Relaxed structures: R-3 ZnSnF6(01-12) on P63/mmc WS2(0001)

2 cells of ZnSnF6(01-12) on 6 of WS2(0001), with [01-1-1] along [1-100]; the film is strained by +0.0% and −5.0% in the plane and +0.8% along its normal. The learned potential PET-MAD placed the film on the substrate, for up to three pairs of terminations. DFT then relaxed up to 6 Å on each side of the interface, with the rest of the substrate held and the rest of the film rigid, and the same atoms of each slab alone.

The interface (60 F, 48 S, 10 Sn, 24 W and 10 Zn atoms), relaxed in r2SCAN+rVV10:
152
Lattice="0 5.4861 0 -9.5022 0 0 0 0 56" pbc="T T F"
S -7.917 0.913 6.725
S -4.75 0.913 6.725
S -1.582 0.913 6.725
S -9.501 3.656 6.725
S -6.334 3.656 6.725
S -3.166 3.656 6.725
W -6.335 1.827 8.287
W -3.168 1.827 8.287
W -0.001 1.827 8.287
W -7.919 4.57 8.287
W -4.752 4.57 8.287
W -1.584 4.57 8.287
S -7.918 0.914 9.849
S -4.751 0.914 9.849
S -1.584 0.914 9.849
S -6.335 3.657 9.849
S -3.167 3.657 9.849
S 0 3.657 9.849
S -6.335 1.829 12.902
S -3.167 1.829 12.902
S 0 1.829 12.902
S -7.918 4.572 12.902
S -4.751 4.572 12.902
S -1.584 4.572 12.902
W -7.918 0.914 14.464
W -4.751 0.914 14.464
W -1.584 0.914 14.464
W -6.335 3.657 14.464
W -3.167 3.657 14.464
W 0 3.657 14.464
S -6.335 1.829 16.025
S -3.167 1.829 16.025
S 0 1.829 16.025
S -7.918 4.572 16.025
S -4.751 4.572 16.025
S -1.584 4.572 16.025
S -7.918 0.914 19.111
S -4.751 0.914 19.111
S -1.584 0.914 19.111
S -6.335 3.657 19.111
S -3.167 3.657 19.111
S 0 3.657 19.111
W -6.335 1.829 20.673
W -3.167 1.829 20.673
W 0 1.829 20.673
W -7.918 4.572 20.673
W -4.751 4.572 20.673
W -1.584 4.572 20.673
S -7.918 0.914 22.235
S -4.751 0.914 22.235
S -1.584 0.914 22.235
S -6.335 3.657 22.235
S -3.167 3.657 22.235
S 0 3.657 22.235
S -9.485 0 25.314
S -7.902 2.744 25.31
S -4.734 2.74 25.308
S -1.566 2.746 25.311
S -6.318 5.475 25.313
S -3.151 5.479 25.314
W -9.485 1.832 26.871
W -6.318 1.819 26.865
W -3.149 1.824 26.867
W -7.902 4.569 26.878
W -4.734 4.566 26.879
W -1.566 4.572 26.877
S -9.486 0.014 28.43
S -3.148 0.002 28.437
S -7.892 2.733 28.432
S -4.737 2.724 28.422
S -1.57 2.741 28.437
S -6.318 5.483 28.442
F -9.183 3.91 30.843
F -4.469 4.223 30.864
F -6.169 2.167 31.921
F -1.406 2.107 31.981
F -6.89 4.896 32.047
F -2.108 4.864 32.014
Sn -5.278 3.849 32.536
Sn -0.516 3.807 32.54
Zn -2.845 1.033 32.743
Zn -7.587 1.084 32.744
F -9.236 0.065 33.132
F -3.736 2.738 33.121
F -4.483 0.066 33.231
F -8.477 2.746 33.228
F -5.979 3.559 34.371
F -1.241 3.587 34.376
F -6.844 0.814 34.557
F -2.089 0.823 34.559
F -9.221 1.575 35.743
F -4.466 1.579 35.74
F -8.423 4.358 35.728
F -3.668 4.353 35.733
Sn -7.641 0.572 36.341
Sn -2.889 0.572 36.34
Zn -5.272 3.319 36.282
Zn -0.523 3.319 36.28
F -6.852 2.285 36.901
F -2.101 2.285 36.901
F -6.052 5.05 36.897
F -1.301 5.05 36.897
F -8.361 0.342 38.146
F -3.61 0.342 38.146
F -9.296 3.079 38.205
F -4.545 3.079 38.205
F -6.049 1.133 39.45
F -1.298 1.133 39.45
F -6.856 3.848 39.449
F -2.105 3.848 39.449
Zn -7.638 0.104 40.029
Zn -2.887 0.104 40.029
Sn -5.265 2.85 40.03
Sn -0.514 2.85 40.03
F -8.427 1.843 40.606
F -3.676 1.843 40.606
F -9.228 4.565 40.61
F -4.476 4.565 40.61
F -5.985 2.622 41.856
F -1.234 2.622 41.856
F -6.921 5.358 41.914
F -2.17 5.358 41.914
F -9.232 0.641 43.159
F -4.481 0.641 43.159
F -8.425 3.412 43.159
F -3.673 3.412 43.159
Zn -5.263 2.384 43.738
Zn -0.512 2.384 43.738
Sn -7.641 5.13 43.74
Sn -2.89 5.13 43.74
F -6.857 1.353 44.331
F -2.106 1.353 44.331
F -6.06 4.117 44.327
F -1.309 4.117 44.327
F -8.45 4.89 45.515
F -3.698 4.89 45.515
F -9.337 2.131 45.694
F -4.585 2.131 45.694
F -6.059 0.174 46.913
F -1.307 0.174 46.913
F -6.82 2.985 46.899
F -2.069 2.985 46.899
Zn -7.697 4.672 47.336
Zn -2.946 4.672 47.336
Sn -5.272 1.908 47.553
Sn -0.52 1.908 47.553
F -8.405 0.855 48.041
F -3.654 0.855 48.041
F -9.137 3.612 48.108
F -4.386 3.612 48.108
F -6.034 1.71 49.282
F -1.282 1.71 49.282

The strained slab of R-3 ZnSnF6(01-12) alone (60 F, 10 Sn and 10 Zn atoms), relaxed in r2SCAN+rVV10:
80
Lattice="0 5.4861 0 -9.5022 0 0 0 0 32" pbc="T T F"
F -9.235 4.003 6.755
F -4.485 4.003 6.753
F -6.14 2.095 7.935
F -1.388 2.095 7.937
F -6.869 4.847 8.014
F -2.117 4.847 8.015
Sn -5.248 3.799 8.474
Sn -0.497 3.799 8.475
Zn -7.563 1.031 8.738
Zn -2.813 1.03 8.738
F -9.218 0.039 9.12
F -4.466 0.038 9.121
F -8.458 2.722 9.129
F -3.708 2.723 9.129
F -5.945 3.562 10.327
F -1.197 3.561 10.327
F -6.822 0.809 10.55
F -2.071 0.809 10.55
F -9.204 1.573 11.721
F -4.454 1.573 11.721
F -8.407 4.352 11.715
F -3.656 4.352 11.715
Zn -5.266 3.316 12.249
Zn -0.515 3.316 12.249
Sn -7.63 0.568 12.328
Sn -2.878 0.568 12.328
F -6.839 2.281 12.884
F -2.088 2.281 12.884
F -6.039 5.045 12.88
F -1.288 5.045 12.88
F -8.348 0.338 14.13
F -3.597 0.338 14.13
F -9.284 3.074 14.189
F -4.533 3.074 14.189
F -6.036 1.128 15.433
F -1.285 1.128 15.433
F -6.844 3.844 15.433
F -2.093 3.844 15.433
Zn -7.625 0.1 16.013
Zn -2.874 0.1 16.013
Sn -5.253 2.846 16.014
Sn -0.501 2.846 16.014
F -8.415 1.839 16.59
F -3.663 1.839 16.59
F -9.215 4.56 16.594
F -4.464 4.56 16.594
F -5.973 2.618 17.84
F -1.221 2.618 17.84
F -6.908 5.354 17.898
F -2.157 5.354 17.898
F -9.219 0.637 19.143
F -4.468 0.637 19.143
F -8.412 3.408 19.143
F -3.661 3.408 19.143
Zn -5.25 2.379 19.722
Zn -0.499 2.379 19.722
Sn -7.628 5.125 19.724
Sn -2.877 5.125 19.724
F -6.845 1.349 20.315
F -2.094 1.349 20.315
F -6.047 4.113 20.311
F -1.296 4.113 20.311
F -8.437 4.886 21.499
F -3.686 4.886 21.499
F -9.324 2.126 21.678
F -4.573 2.126 21.678
F -6.046 0.169 22.897
F -1.295 0.169 22.897
F -6.807 2.981 22.883
F -2.056 2.981 22.883
Zn -7.684 4.668 23.32
Zn -2.933 4.668 23.32
Sn -5.259 1.903 23.537
Sn -0.508 1.903 23.537
F -8.392 0.851 24.025
F -3.641 0.851 24.025
F -9.125 3.608 24.092
F -4.374 3.608 24.092
F -6.021 1.706 25.266
F -1.27 1.706 25.266
